Relaxed structures: I4/m Ti5Te4(110) on P-3m1 CaZn2As2(0001)

4 cells of Ti5Te4(110) on 7 of CaZn2As2(0001), with [1-1-1] along [1-100]; the film is strained by +0.0% and −3.5% in the plane and +1.3% along its normal. The learned potential PET-MAD placed the film on the substrate, for up to three pairs of terminations. DFT then relaxed up to 6 Å on each side of the interface, with the rest of the substrate held and the rest of the film rigid, and the same atoms of each slab alone.

The interface (56 As, 28 Ca, 32 Te, 40 Ti and 56 Zn atoms), relaxed in r2SCAN+rVV10:
212
Lattice="0 7.1596 0 -14.4675 -3.5798 0 0 0 53.76" pbc="T T F"
Zn -12.401 -2.385 6.803
Zn -10.334 1.195 6.803
Zn -6.2 1.195 6.803
Zn -2.067 1.195 6.803
Zn -8.267 4.774 6.803
Zn -4.133 4.774 6.803
Zn 0 4.774 6.803
As -10.337 -1.192 7.177
As -6.203 -1.193 7.177
As -12.403 2.387 7.177
As -8.27 2.387 7.177
As -4.136 2.387 7.177
As -0.003 2.387 7.177
As -2.07 5.967 7.177
Ca -14.465 -3.575 9.117
Ca -12.398 0.005 9.117
Ca -8.265 0.005 9.117
Ca -4.131 0.005 9.117
Ca -10.332 3.585 9.117
Ca -6.198 3.585 9.117
Ca -2.064 3.585 9.117
As -12.401 -2.386 10.918
As -10.334 1.193 10.918
As -6.2 1.193 10.918
As -2.067 1.193 10.918
As -8.267 4.773 10.918
As -4.134 4.773 10.918
As 0 4.773 10.918
Zn -10.334 -1.193 11.685
Zn -6.2 -1.193 11.685
Zn -12.401 2.386 11.685
Zn -8.267 2.386 11.685
Zn -4.134 2.386 11.685
Zn 0 2.386 11.685
Zn -2.067 5.966 11.685
Zn -12.401 -2.386 13.499
Zn -10.334 1.193 13.499
Zn -6.2 1.193 13.499
Zn -2.067 1.193 13.499
Zn -8.267 4.773 13.499
Zn -4.134 4.773 13.499
Zn 0 4.773 13.499
As -10.334 -1.193 14.271
As -6.2 -1.193 14.271
As -12.401 2.386 14.271
As -8.267 2.386 14.271
As -4.134 2.386 14.271
As 0 2.386 14.271
As -2.067 5.966 14.271
Ca -12.401 0 16.073
Ca -8.267 0 16.073
Ca -4.134 0 16.073
Ca 0 0 16.073
Ca -10.334 3.58 16.073
Ca -6.2 3.58 16.073
Ca -2.067 3.58 16.073
As -12.401 -2.386 17.875
As -10.334 1.193 17.875
As -6.2 1.193 17.875
As -2.067 1.193 17.875
As -8.267 4.773 17.875
As -4.134 4.773 17.875
As 0 4.773 17.875
Zn -10.334 -1.193 18.648
Zn -6.2 -1.193 18.648
Zn -12.401 2.386 18.648
Zn -8.267 2.386 18.648
Zn -4.134 2.386 18.648
Zn 0 2.386 18.648
Zn -2.067 5.966 18.648
Zn -12.401 -2.386 20.462
Zn -10.334 1.193 20.462
Zn -6.2 1.193 20.462
Zn -2.067 1.193 20.462
Zn -8.267 4.773 20.462
Zn -4.134 4.773 20.462
Zn 0 4.773 20.462
As -10.334 -1.193 21.234
As -6.2 -1.193 21.234
As -12.401 2.386 21.234
As -8.267 2.386 21.234
As -4.134 2.386 21.234
As 0 2.386 21.234
As -2.067 5.966 21.234
Ca -12.401 0 23.036
Ca -8.267 0 23.036
Ca -4.134 0 23.036
Ca 0 0 23.036
Ca -10.334 3.58 23.036
Ca -6.2 3.58 23.036
Ca -2.067 3.58 23.036
As -12.401 -2.386 24.838
As -10.334 1.193 24.838
As -6.2 1.193 24.838
As -2.067 1.193 24.838
As -8.267 4.773 24.838
As -4.134 4.773 24.838
As 0 4.773 24.838
Zn -10.334 -1.193 25.61
Zn -6.2 -1.193 25.61
Zn -12.401 2.386 25.61
Zn -8.267 2.386 25.61
Zn -4.134 2.386 25.61
Zn 0 2.386 25.61
Zn -2.067 5.966 25.61
Zn -12.401 -2.386 27.425
Zn -10.334 1.193 27.425
Zn -6.2 1.193 27.425
Zn -2.067 1.193 27.425
Zn -8.267 4.773 27.425
Zn -4.134 4.773 27.425
Zn 0 4.773 27.425
As -10.335 -1.189 28.186
As -6.199 -1.189 28.193
As -12.406 2.382 28.207
As -8.272 2.384 28.186
As -4.135 2.38 28.181
As 0.001 2.378 28.187
As -2.063 5.965 28.206
Ca -12.42 -0.023 29.985
Ca -8.27 0.026 29.985
Ca -4.144 0.024 30.015
Ca -0.011 0.013 30.03
Ca -2.056 3.54 29.98
Ca -10.334 3.59 29.971
Ca -6.201 3.556 29.973
As -4.119 4.735 31.686
As -8.253 4.812 31.662
As -12.393 -2.375 31.785
As -2.13 1.219 31.915
As -14.457 1.072 32.007
As -10.355 1.136 32.023
As -6.288 1.217 32.098
Zn -12.424 2.387 32.318
Zn -2.097 5.963 32.28
Zn -6.183 -1.234 32.393
Zn -10.303 -1.306 32.486
Zn -8.356 2.469 32.463
Zn -0.001 2.236 32.614
Zn -4.221 2.413 32.569
Ti -10.398 1.415 34.721
Ti -6.763 2.28 34.842
Ti -14.151 0.626 34.867
Te -12.711 2.973 34.938
Te -9.16 3.826 34.896
Te -5.632 4.736 34.894
Te -1.989 5.688 34.956
Ti -3.262 3.251 35.138
Te -11.832 -0.773 35.543
Te -8.21 0.062 35.584
Te -0.903 1.88 35.595
Te -4.577 0.931 35.653
Ti -0.252 6.671 36.839
Ti -11.146 4.029 36.894
Ti -7.571 4.877 36.875
Ti -3.951 5.757 36.867
Ti -12.358 1.452 37.269
Ti -8.81 2.323 37.26
Ti -5.225 3.209 37.281
Ti -1.576 4.108 37.27
Ti -10.067 -0.179 37.64
Ti -13.662 -1.035 37.663
Ti -6.477 0.726 37.682
Ti -2.83 1.633 37.676
Te -13.005 3.741 38.906
Te -9.392 4.63 38.923
Te -5.785 5.52 38.904
Te -2.144 6.415 38.87
Ti -14.332 1.427 39.55
Ti -10.716 2.322 39.55
Ti -7.099 3.217 39.55
Ti -3.482 4.112 39.55
Te -12.023 -0.081 39.704
Te -8.406 0.814 39.704
Te -4.789 1.709 39.704
Te -1.172 2.604 39.704
Te -11.002 3.412 42.083
Te -7.385 4.307 42.083
Te -3.768 5.202 42.083
Te -0.151 6.097 42.083
Ti -12.307 1.01 42.237
Ti -8.69 1.905 42.237
Ti -5.073 2.8 42.237
Ti -1.456 3.695 42.237
Te -13.63 -1.312 42.886
Te -10.013 -0.418 42.886
Te -6.396 0.477 42.886
Te -2.779 1.372 42.886
Ti -12.948 3.501 44.119
Ti -9.331 4.396 44.119
Ti -5.714 5.291 44.119
Ti -2.097 6.186 44.119
Ti -14.216 0.969 44.477
Ti -10.6 1.864 44.477
Ti -6.983 2.759 44.477
Ti -3.366 3.654 44.477
Ti -11.871 -0.675 44.951
Ti -8.254 0.22 44.951
Ti -4.637 1.115 44.951
Ti -1.02 2.01 44.951
Te -11.192 4.155 46.203
Te -7.575 5.05 46.203
Te -3.958 5.945 46.203
Te -0.341 6.84 46.203
Ti -12.509 1.793 46.49
Ti -8.892 2.688 46.49
Ti -5.275 3.583 46.49
Ti -1.658 4.478 46.49
Te -13.836 -0.528 46.983
Te -10.219 0.367 46.983
Te -6.602 1.262 46.983
Te -2.985 2.157 46.983

The strained slab of I4/m Ti5Te4(110) alone (32 Te and 40 Ti atoms), relaxed in r2SCAN+rVV10:
72
Lattice="0 7.1596 0 -14.4675 -3.5798 0 0 0 25.6" pbc="T T F"
Te -12.795 2.928 6.712
Te -9.178 3.823 6.712
Te -5.561 4.718 6.712
Te -1.944 5.613 6.713
Ti -14.13 0.596 7.222
Ti -10.513 1.491 7.222
Ti -6.896 2.386 7.221
Ti -3.279 3.281 7.223
Te -11.832 -0.85 7.491
Te -8.215 0.044 7.49
Te -4.598 0.939 7.491
Te -0.981 1.834 7.491
Ti -11.152 4.002 8.724
Ti -7.535 4.897 8.723
Ti -3.918 5.792 8.724
Ti -0.301 6.687 8.724
Ti -12.417 1.427 9.207
Ti -8.799 2.322 9.207
Ti -5.184 3.216 9.207
Ti -1.566 4.112 9.207
Ti -13.684 -1.099 9.572
Ti -10.066 -0.203 9.572
Ti -6.45 0.691 9.572
Ti -2.833 1.586 9.572
Te -13.003 3.717 10.783
Te -9.386 4.612 10.782
Te -5.769 5.507 10.783
Te -2.152 6.402 10.783
Ti -14.329 1.407 11.457
Ti -10.712 2.302 11.457
Ti -7.095 3.197 11.457
Ti -3.478 4.092 11.457
Te -12.019 -0.101 11.61
Te -8.402 0.794 11.61
Te -4.785 1.689 11.61
Te -1.169 2.584 11.61
Te -10.998 3.392 13.99
Te -7.381 4.287 13.99
Te -3.765 5.182 13.99
Te -0.148 6.077 13.99
Ti -12.303 0.99 14.143
Ti -8.687 1.885 14.143
Ti -5.07 2.78 14.143
Ti -1.453 3.675 14.143
Te -13.626 -1.333 14.793
Te -10.009 -0.438 14.793
Te -6.393 0.457 14.793
Te -2.776 1.352 14.793
Ti -12.944 3.481 16.026
Ti -9.327 4.376 16.026
Ti -5.71 5.271 16.026
Ti -2.093 6.166 16.026
Ti -14.213 0.949 16.383
Ti -10.596 1.844 16.383
Ti -6.979 2.739 16.383
Ti -3.362 3.634 16.383
Ti -11.867 -0.695 16.857
Ti -8.25 0.2 16.857
Ti -4.633 1.095 16.857
Ti -1.017 1.99 16.857
Te -11.188 4.135 18.11
Te -7.571 5.03 18.11
Te -3.954 5.925 18.11
Te -0.337 6.82 18.11
Ti -12.505 1.773 18.397
Ti -8.888 2.668 18.397
Ti -5.271 3.563 18.397
Ti -1.654 4.458 18.397
Te -13.832 -0.548 18.89
Te -10.216 0.347 18.89
Te -6.599 1.242 18.89
Te -2.982 2.137 18.89
